Relaxed structures: R-3c InF3(01-12) on F-43m AlP(110)

3 cells of InF3(01-12) on 4 of AlP(110), with [01-1-1] along [001]; the film is strained by +1.4% and −4.9% in the plane and +1.2% along its normal. The learned potential PET-MAD placed the film on the substrate, for up to three pairs of terminations. DFT then relaxed up to 6 Å on each side of the interface, with the rest of the substrate held and the rest of the film rigid, and the same atoms of each slab alone.

The interface (40 Al, 90 F, 30 In and 40 P atoms), relaxed in r2SCAN+rVV10:
200
Lattice="0 5.4636 0 -15.4534 0 0 0 0 50.4" pbc="T T F"
P -11.595 1.223 6.772
P -7.732 1.223 6.772
P -3.868 1.223 6.772
P -0.005 1.223 6.772
Al -13.526 2.326 7.38
Al -9.663 2.326 7.38
Al -5.799 2.326 7.38
Al -1.936 2.326 7.38
Al -11.591 0.003 8.795
Al -7.728 0.003 8.795
Al -3.864 0.003 8.795
Al -0.001 0.003 8.795
P -13.524 4.099 8.889
P -9.66 4.099 8.889
P -5.797 4.099 8.889
P -1.934 4.099 8.889
P -11.59 1.342 10.788
P -7.727 1.342 10.788
P -3.863 1.342 10.788
P 0 1.342 10.788
Al -13.52 2.717 10.827
Al -9.657 2.717 10.827
Al -5.794 2.717 10.827
Al -1.93 2.717 10.827
Al -11.59 0 12.734
Al -7.727 0 12.734
Al -3.863 0 12.734
Al 0 0 12.734
P -13.522 4.098 12.734
P -9.658 4.098 12.734
P -5.795 4.098 12.734
P -1.932 4.098 12.734
P -11.59 1.366 14.666
P -7.727 1.366 14.666
P -3.863 1.366 14.666
P 0 1.366 14.666
Al -13.522 2.732 14.666
Al -9.658 2.732 14.666
Al -5.795 2.732 14.666
Al -1.932 2.732 14.666
Al -11.59 0 16.598
Al -7.727 0 16.598
Al -3.863 0 16.598
Al 0 0 16.598
P -13.522 4.098 16.598
P -9.658 4.098 16.598
P -5.795 4.098 16.598
P -1.932 4.098 16.598
P -11.59 1.366 18.529
P -7.727 1.366 18.529
P -3.863 1.366 18.529
P 0 1.366 18.529
Al -13.522 2.732 18.529
Al -9.658 2.732 18.529
Al -5.795 2.732 18.529
Al -1.932 2.732 18.529
P -1.905 4.136 20.389
Al -3.871 5.43 20.388
Al -7.73 5.453 20.441
Al -15.42 0.002 20.462
P -13.513 4.056 20.541
P -9.667 4.074 20.517
P -5.809 4.092 20.469
Al -11.6 5.456 20.499
P -3.833 1.436 22.187
P -7.677 1.387 22.344
Al -1.924 2.79 22.302
P -0.035 1.372 22.397
Al -9.664 2.651 22.449
Al -5.734 2.752 22.428
P -11.606 1.313 22.494
Al -13.549 2.677 22.525
Al -3.655 0.022 23.985
Al -0.206 5.341 24.19
Al -7.668 5.388 24.157
P -2.01 3.931 24.281
P -9.647 4.11 24.327
P -5.613 4.209 24.326
Al -11.704 0.031 24.52
P -13.673 4.095 24.473
F -3.306 1.151 25.298
F -12.784 1.238 25.352
F -7.912 1.026 25.483
F -0.373 0.523 25.916
F -10.817 0.294 26.261
F -5.507 0.503 26.737
F -1.048 2.99 26.836
F -11.614 3.111 26.796
In -4.803 3.961 26.807
F -6.764 3.114 26.917
In -9.637 3.842 26.854
In -14.616 3.852 26.861
In -2.123 1.284 27.089
In -12.27 1.29 27.423
F -2.973 4.93 27.397
In -7.25 1.229 27.498
F -9.137 2.042 27.748
F -3.769 2.375 27.659
F -14.091 2.098 27.839
F -8.172 4.933 27.846
F -13.117 4.964 27.824
F -15.419 4.325 28.821
F -10.401 4.27 28.867
F -5.248 4.284 28.906
F -1.279 1.333 28.984
F -11.294 1.464 29.178
F -6.163 1.524 29.18
F -8.748 0.824 30.247
F -13.94 0.855 30.289
F -3.674 0.862 30.299
F -7.958 3.547 30.273
F -13.078 3.573 30.294
F -2.749 3.599 30.292
In -14.834 4.538 30.828
In -9.685 4.538 30.823
In -4.521 4.532 30.841
In -1.946 1.804 30.904
In -12.247 1.815 30.969
In -7.086 1.815 30.978
F -11.373 0.047 31.519
F -6.222 0.047 31.519
F -1.071 0.047 31.519
F -10.522 2.778 31.519
F -5.371 2.778 31.519
F -0.22 2.778 31.519
F -12.998 2.106 32.809
F -7.847 2.106 32.809
F -2.696 2.106 32.809
F -14.051 4.838 32.809
F -8.9 4.838 32.809
F -3.749 4.838 32.809
F -10.515 1.444 34.106
F -5.364 1.444 34.106
F -0.212 1.444 34.106
F -11.379 4.175 34.105
F -6.228 4.175 34.105
F -1.077 4.175 34.105
In -12.235 2.406 34.723
In -7.084 2.406 34.723
In -1.933 2.406 34.723
In -14.811 5.136 34.725
In -9.66 5.136 34.725
In -4.509 5.136 34.725
F -13.098 0.64 35.35
F -7.946 0.64 35.35
F -2.795 0.64 35.35
F -13.949 3.373 35.35
F -8.798 3.373 35.35
F -3.646 3.373 35.35
F -11.475 2.701 36.64
F -6.324 2.701 36.64
F -1.173 2.701 36.64
F -10.422 5.432 36.64
F -5.271 5.432 36.64
F -0.12 5.432 36.64
F -13.955 2.038 37.936
F -8.804 2.038 37.936
F -3.653 2.038 37.936
F -13.09 4.77 37.937
F -7.939 4.77 37.937
F -2.788 4.77 37.937
In -14.811 0.269 38.554
In -9.66 0.269 38.554
In -4.509 0.269 38.554
In -12.235 2.999 38.557
In -7.084 2.999 38.557
In -1.933 2.999 38.557
F -10.449 3.894 39.069
F -5.298 3.894 39.069
F -0.146 3.894 39.069
F -11.366 1.245 39.172
F -6.214 1.245 39.172
F -1.063 1.245 39.172
F -14.06 0.535 40.505
F -8.909 0.535 40.505
F -3.758 0.535 40.505
F -13.044 3.218 40.476
F -7.893 3.218 40.476
F -2.742 3.218 40.476
F -11.312 5.12 41.223
F -6.16 5.12 41.223
F -1.009 5.12 41.223
F -10.622 2.477 42.332
F -5.471 2.477 42.332
F -0.319 2.477 42.332
In -14.979 0.601 42.378
In -9.828 0.601 42.378
In -4.677 0.601 42.378
In -12.281 3.65 42.364
In -7.13 3.65 42.364
In -1.979 3.65 42.364
F -13.288 1.832 42.928
F -8.137 1.832 42.928
F -2.986 1.832 42.928
F -13.886 4.541 43.207
F -8.735 4.541 43.207
F -3.584 4.541 43.207
F -11.203 5.032 43.663
F -6.052 5.032 43.663
F -0.901 5.032 43.663

The strained slab of R-3c InF3(01-12) alone (90 F and 30 In atoms), relaxed in r2SCAN+rVV10:
120
Lattice="0 5.4636 0 -15.4534 0 0 0 0 32" pbc="T T F"
F -8.527 2.366 7.078
F -3.327 2.752 7.076
F -13.393 5.318 7.054
F -11.253 2.657 7.547
F -0.784 3.215 7.62
F -5.584 0.186 7.686
F -6.063 2.905 7.718
F -10.61 5.367 7.718
F -0.428 0.487 7.788
In -12.235 1.04 8.364
In -7.202 1.328 8.385
In -1.996 1.713 8.375
In -9.648 3.637 8.387
In -4.484 3.993 8.379
In -14.704 4.327 8.387
F -2.936 5.335 8.426
F -13.779 2.447 8.481
F -8.025 4.913 8.498
F -8.757 2.163 9.529
F -3.488 2.566 9.543
F -13.144 5.078 9.544
F -11.485 1.659 10.216
F -10.346 4.313 10.24
F -6.292 1.501 10.254
F -1.122 1.528 10.264
F -0.135 4.212 10.269
F -5.276 4.38 10.267
F -3.624 0.85 11.59
F -13.054 3.581 11.643
F -7.855 3.624 11.621
F -8.787 0.839 11.668
F -13.991 0.907 11.655
F -2.681 3.664 11.715
In -12.209 1.795 12.191
In -7.05 1.809 12.186
In -1.902 1.813 12.187
In -14.793 4.541 12.188
In -9.628 4.519 12.198
In -4.481 4.54 12.196
F -11.344 0.045 12.81
F -6.192 0.045 12.81
F -1.041 0.045 12.81
F -10.492 2.777 12.809
F -5.341 2.777 12.809
F -0.19 2.777 12.809
F -12.968 2.105 14.1
F -7.817 2.105 14.1
F -2.666 2.105 14.1
F -14.021 4.837 14.1
F -8.87 4.837 14.1
F -3.719 4.837 14.1
F -10.485 1.443 15.397
F -5.334 1.443 15.397
F -0.183 1.443 15.397
F -11.35 4.174 15.395
F -6.199 4.174 15.395
F -1.048 4.174 15.395
In -12.206 2.405 16.013
In -7.055 2.405 16.013
In -1.903 2.405 16.013
In -14.781 5.135 16.016
In -9.63 5.135 16.016
In -4.479 5.135 16.016
F -13.068 0.639 16.64
F -7.917 0.639 16.64
F -2.766 0.639 16.64
F -13.919 3.372 16.641
F -8.768 3.372 16.641
F -3.617 3.372 16.641
F -11.446 2.7 17.931
F -6.295 2.7 17.931
F -1.144 2.7 17.931
F -10.393 5.431 17.931
F -5.242 5.431 17.931
F -0.091 5.431 17.931
F -13.925 2.036 19.226
F -8.774 2.036 19.226
F -3.623 2.036 19.226
F -13.061 4.769 19.228
F -7.91 4.769 19.228
F -2.758 4.769 19.228
In -14.781 0.267 19.845
In -9.63 0.267 19.845
In -4.479 0.267 19.845
In -12.206 2.997 19.847
In -7.055 2.997 19.847
In -1.904 2.997 19.847
F -10.419 3.892 20.36
F -5.268 3.892 20.36
F -0.117 3.892 20.36
F -11.336 1.244 20.463
F -6.185 1.244 20.463
F -1.034 1.244 20.463
F -14.031 0.534 21.796
F -8.88 0.534 21.796
F -3.729 0.534 21.796
F -13.014 3.217 21.767
F -7.863 3.217 21.767
F -2.712 3.217 21.767
F -11.282 5.119 22.514
F -6.131 5.119 22.514
F -0.98 5.119 22.514
F -10.592 2.476 23.622
F -5.441 2.476 23.622
F -0.29 2.476 23.622
In -14.949 0.6 23.669
In -9.798 0.6 23.669
In -4.647 0.6 23.669
In -12.251 3.649 23.654
In -7.1 3.649 23.654
In -1.949 3.649 23.654
F -13.259 1.831 24.219
F -8.108 1.831 24.219
F -2.956 1.831 24.219
F -13.857 4.54 24.497
F -8.705 4.54 24.497
F -3.554 4.54 24.497
F -11.174 5.031 24.954
F -6.023 5.031 24.954
F -0.872 5.031 24.954
